Relaxed surfaces of ZnLi2As8CdGa6 (Pmm2)

Miller indices refer to the conventional cell with roughly a = 4.1 Å, b = 4.1 Å, c = 23.1 Å. A slab's termination, or an adsorbate's site, needn't be the most stable one. Unless it was free, the lattice is the bulk crystal's, which may come from another functional.

A (010) slab (24 As, 3 Cd, 18 Ga, 6 Li and 3 Zn atoms), relaxed in r2SCAN+rVV10 with the first 18 atoms held:
54
Lattice="4.0685 0 0 0 22.9877 0 0 0 24.5676" pbc="T T F"
As 2.034 1.422 11.265
Ga 0 5.612 11.265
As 2.034 7 11.265
Ga 0 11.157 11.265
As 2.034 12.545 11.265
Ga 0 16.7 11.265
As 2.034 18.096 11.265
Li 0 19.891 11.265
Zn 0 22.975 11.265
Ga 2.034 2.848 13.303
As 0 4.228 13.303
Ga 2.034 8.385 13.303
As 0 9.772 13.303
Ga 2.034 13.931 13.303
As 0 15.318 13.303
Cd 2.034 19.725 13.303
As 0 21.458 13.303
Li 2.034 22.847 13.303
As 2.034 18.119 6.724
Li 0 20.004 6.878
As 2.034 7.149 7.03
As 2.034 12.703 7.018
As 2.034 1.54 7.084
Zn 0 0.434 7.579
Ga 0 17.057 7.587
Ga 0 5.982 7.709
Ga 0 11.534 7.689
Cd 2.034 19.607 9.07
As 0 21.35 9.101
Ga 2.034 2.789 9.157
Ga 2.034 8.331 9.187
Ga 2.034 13.888 9.177
As 0 15.308 9.247
Li 2.034 22.813 9.16
As 0 4.173 9.298
As 0 9.724 9.278
As 2.034 1.343 15.35
As 2.034 6.972 15.296
As 2.034 12.504 15.289
Ga 0 5.589 15.354
Ga 0 11.123 15.365
Ga 0 16.71 15.401
Li 0 20.001 15.426
As 2.034 18.153 15.484
Zn 0 22.896 15.469
Ga 2.034 3.265 16.789
Ga 2.034 8.789 16.884
Ga 2.034 14.317 16.887
Cd 2.034 19.978 17.385
As 0 4.395 17.513
As 0 9.951 17.541
As 0 15.468 17.545
As 0 21.562 17.609
Li 2.034 22.969 17.73

A (118) slab (48 As, 6 Cd, 36 Ga, 12 Li and 6 Zn atoms), relaxed in r2SCAN+rVV10 with the first 36 atoms held:
108
Lattice="5.7584 0 0 -0.0369 32.5419 0 0 0 24.9517" pbc="T T F"
Ga -0.018 20.426 11.344
As 4.298 22.423 11.307
Ga -0.023 24.417 11.267
As 4.293 26.443 11.259
Zn -0.028 28.475 11.258
Li 2.852 28.566 11.348
As 4.289 30.565 11.314
Li 2.884 0.15 11.407
Ga -0.014 16.429 11.415
As 4.303 18.426 11.379
Cd 0.005 0.267 11.524
As 4.312 10.434 11.522
Ga -0.009 12.433 11.487
As 4.307 14.43 11.45
Ga 0 4.442 11.632
As 4.316 6.437 11.593
Ga -0.005 8.436 11.558
As 4.321 2.436 11.66
As 1.423 20.385 13.341
Ga 2.861 22.379 13.301
As 1.419 24.405 13.293
Zn 2.856 26.437 13.292
As 1.414 28.527 13.348
Ga 2.87 14.391 13.449
As 1.428 16.389 13.413
Ga 2.865 18.388 13.378
Li -0.023 26.528 13.382
Li -0.028 30.654 13.441
Ga 2.875 10.395 13.521
As 1.433 12.392 13.484
As 1.442 4.399 13.626
Ga 2.879 6.398 13.592
As 1.437 8.396 13.556
Cd 2.852 30.771 13.558
As 1.447 0.398 13.694
Ga 2.884 2.404 13.666
Li 2.839 0.181 6.923
As 4.44 2.257 7.018
Li 2.694 4.195 7.006
As 4.155 22.41 7.137
As 4.143 26.419 7.051
As 4.342 30.555 7.075
As 4.159 18.411 7.205
As 3.851 6.669 7.29
As 4.119 10.493 7.331
As 4.158 14.433 7.275
Zn 5.469 0.127 7.647
Ga 5.345 28.425 7.677
Cd 5.361 4.66 7.811
Ga 5.349 20.422 7.838
Ga 5.345 24.429 7.762
Ga 5.355 16.432 7.911
Ga 5.275 8.493 7.99
Ga 5.348 12.461 7.989
Zn 2.933 30.559 9.126
As 1.568 0.127 9.23
Ga 2.881 26.439 9.18
As 1.475 28.497 9.208
Li 0.138 2.266 9.283
Cd 3.056 2.373 9.337
Ga 2.902 18.419 9.333
Ga 2.892 22.423 9.262
As 1.457 24.432 9.294
Li 0.049 30.644 9.32
Ga 2.905 14.426 9.406
As 1.466 16.424 9.44
As 1.463 20.42 9.367
Ga 2.877 10.422 9.476
As 1.463 12.436 9.512
As 1.459 4.483 9.599
Ga 2.881 6.476 9.554
As 1.393 8.44 9.558
As 4.302 22.364 15.341
As 4.344 14.386 15.424
As 4.301 18.38 15.362
Ga -0.004 20.368 15.371
Zn 0.047 24.352 15.417
As 4.364 26.436 15.441
As 4.356 10.397 15.495
Ga 0.032 12.397 15.529
Ga 0.005 16.394 15.454
Li 2.83 24.462 15.494
Li 2.974 28.596 15.495
As 4.369 2.38 15.639
As 4.362 6.397 15.567
Ga 0.037 8.401 15.602
Ga 0.038 4.393 15.672
As 4.403 30.845 15.743
Ga 0.043 0.373 15.754
Cd 0.128 28.636 15.767
Ga 2.472 14.367 16.95
Ga 2.423 18.313 16.898
Zn 2.433 22.197 16.904
Ga 2.485 10.39 17.025
Ga 2.488 6.394 17.095
Ga 2.499 2.38 17.172
Ga 2.497 30.9 17.237
Cd 2.599 26.545 17.39
As 1.181 20.263 17.54
As 1.247 16.343 17.599
As 1.314 24.275 17.613
As 1.296 8.406 17.729
As 1.285 12.391 17.66
As 1.303 4.4 17.796
Li 5.446 22.368 17.826
Li 5.62 26.389 17.772
As 1.322 0.372 17.87
As 1.527 28.814 18.023

A (100) slab (24 As, 3 Cd, 18 Ga, 6 Li and 3 Zn atoms), relaxed in r2SCAN+rVV10 with the first 18 atoms held:
54
Lattice="4.075 0 0 0 22.9877 0 0 0 24.5513" pbc="T T F"
Zn 0 0.013 11.259
As 2.038 1.529 11.259
Li 0 3.097 11.259
Ga 0 6.288 11.259
As 2.038 7.67 11.259
Ga 0 11.83 11.259
As 2.038 13.215 11.259
Ga 0 17.376 11.259
As 2.038 18.76 11.259
Li 2.038 0.141 13.293
Cd 2.038 3.262 13.293
As 0 4.891 13.293
Ga 2.038 9.057 13.293
As 0 10.443 13.293
Ga 2.038 14.603 13.293
As 0 15.988 13.293
Ga 2.038 20.14 13.293
As 0 21.566 13.293
Li 0 3.064 6.744
As 2.038 1.521 6.829
As 2.038 7.823 7.043
As 2.038 13.391 7.024
As 2.038 18.923 7.021
Zn 0 0.328 7.402
Ga 0 6.678 7.749
Ga 0 12.228 7.681
Ga 0 17.768 7.681
Cd 2.038 3.136 9.012
Li 2.038 0.197 9.137
As 0 4.786 9.22
Ga 2.038 9.022 9.202
Ga 2.038 14.566 9.197
Ga 2.038 20.134 9.172
As 0 21.591 9.18
As 0 10.408 9.264
As 0 15.949 9.272
As 2.038 7.607 15.255
As 2.038 13.164 15.277
As 2.038 18.698 15.273
Zn 0 0.015 15.398
Li 0 3.164 15.42
Ga 0 6.216 15.419
Ga 0 11.771 15.372
Ga 0 17.3 15.38
As 2.038 1.507 15.494
Ga 2.038 9.416 16.843
Ga 2.038 14.964 16.874
Ga 2.038 20.454 16.89
Cd 2.038 3.702 17.15
As 0 10.585 17.524
As 0 16.134 17.545
As 0 5.117 17.57
As 0 21.584 17.595
Li 2.038 0.3 17.706

A (011) slab (24 As, 3 Cd, 18 Ga, 6 Li and 3 Zn atoms), relaxed in r2SCAN+rVV10 with the first 20 atoms held:
54
Lattice="4.0685 0 0 0 23.3461 0 0 0 26.1192" pbc="T T F"
Zn 0 1.41 10.904
As 0 11.401 11.202
Ga 2.034 10.034 11.445
Li 0 21.719 11.443
As 2.034 19.952 11.756
Ga 0 18.577 12
As 0 5.941 12.17
Ga 2.034 4.582 12.411
As 2.034 14.486 12.725
Li 2.034 1.639 12.933
Ga 0 13.12 12.967
As 0 0.272 13.175
Cd 2.034 21.912 13.478
As 2.034 9.026 13.693
Ga 0 7.66 13.935
As 0 17.573 14.247
Ga 2.034 16.206 14.489
As 2.034 3.534 14.666
Zn 0 2.121 14.917
As 0 12.112 15.215
As 0 10.924 7.081
Li 0 21.091 7.19
As 2.034 19.215 7.34
Ga 2.034 9.922 7.89
As 0 5.388 7.992
Ga 0 18.31 8.38
As 2.034 13.923 8.531
Li 2.034 0.857 8.772
Ga 2.034 4.408 8.878
Ga 0 12.597 8.96
As 0 22.848 9.076
Cd 2.034 21.121 9.349
As 2.034 8.313 9.72
Ga 0 6.959 9.917
As 0 16.846 10.298
Ga 2.034 15.414 10.379
As 2.034 2.77 10.652
Ga 2.034 10.687 15.528
Li 0 22.578 15.494
As 2.034 20.753 15.913
Ga 0 19.329 16.02
As 0 6.594 16.118
Ga 2.034 5.269 16.514
Ga 0 14.001 16.592
As 2.034 15.258 16.869
Li 2.034 2.486 17.067
As 0 1.053 17.355
Ga 0 8.632 17.39
Cd 2.034 22.831 17.524
As 2.034 9.914 17.858
Ga 2.034 17.38 18.059
As 0 18.605 18.426
Zn 0 3.302 18.565
As 2.034 4.495 18.801

A (010) slab (48 As, 6 Cd, 36 Ga, 12 Li and 6 Zn atoms), relaxed in r2SCAN+rVV10 with the first 54 atoms held:
108
Lattice="4.0685 0 0 0 45.9755 0 0 0 26.6051" pbc="T T F"
Ga 2.034 2.848 11.265
As 0 4.228 11.265
Ga 2.034 8.385 11.265
As 0 9.772 11.265
Ga 2.034 13.931 11.265
As 0 15.318 11.265
Cd 2.034 19.725 11.265
As 0 21.458 11.265
Li 2.034 22.847 11.265
Ga 2.034 25.835 11.265
As 0 27.215 11.265
Ga 2.034 31.373 11.265
As 0 32.76 11.265
Ga 2.034 36.918 11.265
As 0 38.306 11.265
Cd 2.034 42.713 11.265
As 0 44.446 11.265
Li 2.034 45.834 11.265
As 2.034 1.422 13.303
Ga 0 5.612 13.303
As 2.034 7 13.303
Ga 0 11.157 13.303
As 2.034 12.545 13.303
Ga 0 16.7 13.303
As 2.034 18.096 13.303
Li 0 19.891 13.303
Zn 0 22.975 13.303
As 2.034 24.41 13.303
Ga 0 28.6 13.303
As 2.034 29.988 13.303
Ga 0 34.145 13.303
As 2.034 35.533 13.303
Ga 0 39.687 13.303
As 2.034 41.084 13.303
Li 0 42.879 13.303
Zn 0 45.963 13.303
Ga 2.034 2.848 15.34
As 0 4.228 15.34
Ga 2.034 8.385 15.34
As 0 9.772 15.34
Ga 2.034 13.931 15.34
As 0 15.318 15.34
Cd 2.034 19.725 15.34
As 0 21.458 15.34
Li 2.034 22.847 15.34
Ga 2.034 25.835 15.34
As 0 27.215 15.34
Ga 2.034 31.373 15.34
As 0 32.76 15.34
Ga 2.034 36.918 15.34
As 0 38.306 15.34
Cd 2.034 42.713 15.34
As 0 44.446 15.34
Li 2.034 45.834 15.34
Li 2.034 0.291 7.029
As 0 27.426 7.027
As 0 32.949 7.027
As 0 38.477 7.034
As 0 44.716 7.03
Cd 2.034 43.141 7.195
Ga 2.034 26.29 7.685
Ga 2.034 31.791 7.678
Ga 2.034 37.333 7.686
As 2.034 18.239 8.873
Li 0 19.98 9.022
As 2.034 41.202 9.048
As 2.034 7.233 9.073
As 2.034 12.777 9.071
Li 0 43.093 9.124
Zn 0 0.082 9.203
As 2.034 24.378 9.154
Ga 0 28.59 9.22
Ga 0 34.124 9.207
Ga 0 39.758 9.166
As 2.034 1.507 9.26
As 2.034 29.967 9.264
As 2.034 35.503 9.274
Zn 0 23.238 9.566
Ga 0 6.063 9.711
Ga 0 11.607 9.704
Ga 0 17.156 9.71
Ga 0 29.05 16.894
Ga 0 34.595 16.901
Ga 0 40.144 16.896
Zn 0 0.251 17.039
As 2.034 6.98 17.341
As 2.034 12.516 17.331
As 2.034 24.495 17.345
Ga 0 5.603 17.385
Ga 0 11.137 17.398
Ga 0 16.77 17.439
Zn 0 23.07 17.402
As 2.034 1.39 17.451
Li 0 20.105 17.482
As 2.034 30.221 17.532
As 2.034 35.765 17.534
As 2.034 18.215 17.557
Li 0 42.968 17.583
As 2.034 41.227 17.732
Ga 2.034 3.302 18.92
Ga 2.034 8.804 18.927
Ga 2.034 14.345 18.919
Cd 2.034 20.153 19.41
As 0 4.438 19.578
As 0 9.962 19.578
As 0 15.489 19.571
As 0 21.728 19.575
Li 2.034 23.279 19.576
